Relaxed structures: Fm-3m Al(100) on Fm-3m YSe(100)

2 cells of Al(100) on 1 of YSe(100), with [010] along [011]; the film is strained by +2.1% and +2.1% in the plane and −2.0% along its normal. The learned potential PET-MAD placed the film on the substrate, for up to three pairs of terminations. DFT then relaxed up to 6 Å on each side of the interface, with the rest of the substrate held and the rest of the film rigid, and the same atoms of each slab alone.

The interface (Al12Se5Y5), relaxed in r2SCAN+rVV10:
22
Lattice="4.0599 0 0 0 4.0599 0 0 0 38.4" pbc="T T F"
Se 2.03 2.028 6.839
Y 0 4.057 7.236
Y 2.03 2.024 9.813
Se 4.059 4.055 9.958
Y 0 0 12.75
Se 2.03 2.03 12.75
Y 2.031 2.034 15.589
Se 0.001 0.005 15.71
Se 2.033 2.04 18.382
Y 0.003 0.011 19.148
Al 2.034 0.014 21.644
Al 0.004 2.044 21.644
Al 0.004 0.015 23.639
Al 2.034 2.045 23.614
Al 2.034 0.016 25.606
Al 0.004 2.046 25.605
Al 0.005 0.017 27.698
Al 2.034 2.047 27.698
Al 2.036 0.016 29.677
Al 0.006 2.046 29.677
Al 0.006 0.015 31.675
Al 2.036 2.045 31.675

The strained slab of Fm-3m Al(100) alone (Al12), relaxed in r2SCAN+rVV10:
12
Lattice="4.0599 0 0 0 4.0599 0 0 0 23.04" pbc="T T F"
Al 2.04 0.026 6.422
Al 0.01 2.056 6.422
Al 0.01 0.026 8.423
Al 2.04 2.056 8.423
Al 2.039 0.026 10.408
Al 0.009 2.056 10.408
Al 0.008 0.026 12.511
Al 2.038 2.056 12.511
Al 2.039 0.026 14.49
Al 0.009 2.056 14.49
Al 0.01 0.025 16.487
Al 2.04 2.055 16.487
